Relaxed surfaces of Ba2WO3F4 (Cc)

Miller indices refer to the conventional cell with roughly a = 11.7 Å, b = 9.6 Å, c = 7.3 Å, beta = 126.0°. A slab's termination, or an adsorbate's site, needn't be the most stable one. Unless it was free, the lattice is the bulk crystal's, which may come from another functional.

A (110) slab (8 Ba, 16 F, 12 O and 4 W atoms), relaxed in r2SCAN with the first 14 atoms held:
40
Lattice="7.186 0 0 3.3791 6.6182 0 0 0 28.1596" pbc="T T F"
O 7.877 3.532 11.545
Ba 3.206 3.075 12.979
Ba 6.969 5.815 12.987
F 5.213 1.413 13.151
F 9.673 5.582 13.188
F 1.621 0.913 13.642
O 7.856 3.487 14.517
F 5.003 4.613 14.665
Ba 6.799 0.714 15.301
O 4.263 2.245 15.739
O 7.663 5.89 15.733
O 2.777 4.517 15.99
W 8.109 4.217 16.085
W 4.516 3.801 16.495
O 4.311 3.414 8.024
F 8.76 5.186 8.378
Ba 3.491 0.785 8.905
O 4.427 6.017 9.047
O 8.362 2.403 9.105
O 6.565 4.506 9.352
W 4.691 4.325 9.451
W 8.331 3.963 9.875
F 5.136 2.446 10.344
O 2.99 4.047 10.329
F 8.316 6.041 10.685
Ba 7.173 0.763 11.341
F 2.679 1.057 11.251
F 5.008 4.86 11.519
O 6.366 3.718 16.807
F 1.38 2.432 17.001
F 4.713 5.845 17.101
F 6.09 0.871 17.779
O 4.091 3.411 18.187
F 8.321 4.791 18.189
Ba 3.432 0.63 18.257
Ba 6.651 2.92 19.359
Ba 3.311 5.799 19.454
F 1.353 1.301 19.756
F 5.811 5.268 19.834
F 5.308 0.883 20.285

A (001) slab (8 Ba, 16 F, 12 O and 4 W atoms), relaxed in r2SCAN with the first 16 atoms held:
40
Lattice="7.4309 0 0 -1.4377 7.2905 0 0 0 26.9151" pbc="T T F"
Ba 1.113 3.75 11.51
W 0.209 0.207 11.791
F 3.826 3.418 11.84
Ba 3.924 0.74 12.507
O 6.874 1.585 12.546
F 4.781 6.254 12.617
O -0.119 6.948 13.206
F 2.135 2.512 13.709
O -0.507 4.284 13.793
F 1.932 5.539 13.793
Ba 4.163 4.13 14.415
F 5.014 1.533 14.744
W 0.034 5.703 14.696
Ba 0.229 1.955 15.412
F 2.416 0.046 15.522
O 5.964 6.187 15.451
F 5.72 2.256 7.314
O 3.73 6.886 7.986
F 0.234 0.739 8.147
W 5.759 1.053 8.779
Ba 1.08 6.811 8.786
F 1.948 4.374 8.988
O 4.204 1.604 9.434
F 6.565 2.764 9.704
Ba 4.408 4.584 9.71
O 6.359 0.133 10.322
F -0.665 5.682 10.751
O 1.515 1 10.888
F 2.344 6.071 10.884
O 0.764 4.815 16.11
F 2.585 2.969 16.606
F 5.591 3.297 16.607
O 3.364 5.586 16.614
Ba 4.264 0.98 17.185
F 6.735 0.541 17.621
W 2.265 4.74 17.759
Ba 5.955 5.354 17.998
F 0.747 3.572 18.332
O 1.477 6.16 18.472
O 3.479 4.232 18.925

A (21-1) slab (20 Ba, 40 F, 30 O and 10 W atoms), relaxed in r2SCAN with the first 47 atoms held:
100
Lattice="11.862 0 0 -4.6124 11.0827 0 0 0 29.7328" pbc="T T F"
F 8.425 0.762 12.258
Ba 6.624 2.764 12.268
Ba 3 5.221 12.508
F 7.645 8.043 12.514
F -2.291 10.554 12.51
F 0.746 6.535 12.613
O 0.349 3.684 12.688
O 5.112 7.194 12.817
O 4.714 0.762 12.881
F 9.18 3.235 12.953
Ba -1.811 5.687 13.222
F 7.199 5.534 13.309
F 2.97 8.566 13.315
O 2.399 2.032 13.398
Ba 0.161 9.044 13.4
O -0.219 1.178 13.518
O 5.36 9.802 13.572
F 4.741 3.856 13.904
W 0.657 2.621 14.041
W 4.746 8.355 14.337
F -1.989 7.866 14.651
Ba -3.79 9.868 14.662
Ba 9.061 1.242 14.902
F 1.844 4.064 14.908
F 3.769 6.575 14.904
F 6.806 2.557 15.007
O 1.797 10.788 15.082
O -0.69 3.215 15.211
O 6.162 7.866 15.275
F -1.233 10.339 15.347
Ba 4.25 1.708 15.616
F 1.397 1.555 15.703
F 9.03 4.587 15.709
Ba 6.221 5.065 15.793
O 3.847 9.136 15.792
O 1.229 8.282 15.911
O -0.441 5.823 15.965
F 6.189 10.96 16.297
W 2.105 9.724 16.435
W -1.055 4.377 16.731
F 4.071 3.887 17.045
Ba 2.271 5.889 17.056
F 7.904 0.086 17.302
F 9.83 2.596 17.298
Ba -1.353 8.346 17.295
F -3.608 9.66 17.401
O 7.858 6.809 17.475
O 4.948 0.466 7.705
F 8.739 4.428 7.907
O 2.024 9.577 8.743
O -2.445 6.812 8.837
O -0.689 9.257 8.918
W 0.566 10.563 9.078
W 9.144 5.243 9.527
Ba 0.496 7.193 9.833
O -1.122 4.82 10.115
F 6.272 0.726 10.225
F 8.423 3.414 10.168
Ba -3.046 9.42 10.23
O 6.231 7.674 10.276
F 6.189 10.655 10.302
O 3.702 0.247 10.374
F 2.909 7.003 10.623
Ba 3.763 9.521 10.739
F 1.44 1.371 11.012
O 8.208 5.862 10.999
Ba 10.605 1.928 11.085
O 5.587 5.155 11.144
F 1.072 9.378 11.126
O 3.889 2.839 11.287
W 6.456 6.589 11.612
F -1.437 7.792 11.561
W 3.348 1.272 11.832
O 0.368 3.899 17.721
O 0.798 10.382 17.682
F 4.764 6.36 17.778
Ba 5.801 8.749 17.854
Ba 0.405 1.096 18.108
O -2.006 5.096 18.135
F 2.842 8.64 18.138
F 3.236 0.645 18.324
O 7.212 4.272 18.295
O 5.647 1.875 18.626
F 0.388 6.977 18.716
W 8.015 5.769 18.903
F 5.613 10.913 19.221
W 5.05 0.348 19.252
Ba 8.545 1.823 19.328
Ba 4.844 4.419 19.46
F 2.619 5.656 19.771
F -2.459 6.909 19.804
F -0.478 9.692 19.82
O 6.689 6.346 19.934
F -0.864 2.439 20.037
O 1.849 10.947 20.191
Ba -0.472 4.952 20.286
F 8.736 4.432 20.421
Ba 1.704 8.144 20.485
F 4.104 1.177 20.695
F 0.537 6.589 21.894

A (010) slab (12 Ba, 24 F, 18 O and 6 W atoms), relaxed in r2SCAN:
60
Lattice="7.186 0 0 -0.4279 9.2807 0 0 0 28.7014" pbc="T T F"
F 1.674 1.133 7.138
O 0.454 6.644 7.877
F 4.954 4.971 8.082
Ba 3.083 2.861 8.156
Ba -0.397 9.165 8.54
O 0.666 4.022 8.776
F 5.001 1.371 9.002
F 4.66 7.548 8.977
O 2.766 5.727 9.084
W 0.902 5.696 9.26
W 4.523 5.687 9.898
F 1.765 1.472 9.97
O 6.38 5.881 10.187
F 1.169 7.556 10.312
O 4.362 4.034 10.504
Ba 3.281 9.16 10.846
F 6.381 0.05 11.055
F 1.369 5.002 11.222
Ba 6.904 2.735 11.291
O 4.075 6.571 11.379
O 4.396 1.976 12.629
Ba 6.686 7.267 12.644
F 1.725 0.263 12.79
F 6.157 4.551 12.957
Ba 3.435 4.612 13.204
F 1.444 2.817 13.511
O 4.162 8.704 13.465
O 6.692 1.195 13.786
F 1.475 6.279 14.023
W 4.841 1.047 14.064
W 1.248 1.047 14.637
F 5.068 6.279 14.679
O 3.099 1.195 14.916
F 5.037 2.817 15.191
O 0.569 8.704 15.237
Ba -0.158 4.612 15.497
F 2.564 4.551 15.745
F 5.318 0.263 15.912
O 0.803 1.976 16.073
Ba 3.093 7.267 16.058
O 0.482 6.571 17.322
Ba 3.311 2.735 17.411
F 4.962 5.002 17.48
F 2.788 0.05 17.646
Ba -0.312 9.16 17.856
O 0.769 4.034 18.197
F 4.762 7.556 18.389
O 2.787 5.881 18.514
F 5.358 1.472 18.731
W 0.93 5.687 18.803
W 4.495 5.696 19.441
O 6.359 5.727 19.617
F 1.408 1.371 19.699
F 1.067 7.548 19.724
O 4.259 4.022 19.925
Ba 3.196 9.165 20.161
Ba 6.676 2.861 20.545
F 1.361 4.971 20.62
O 4.047 6.644 20.824
F 5.267 1.133 21.564
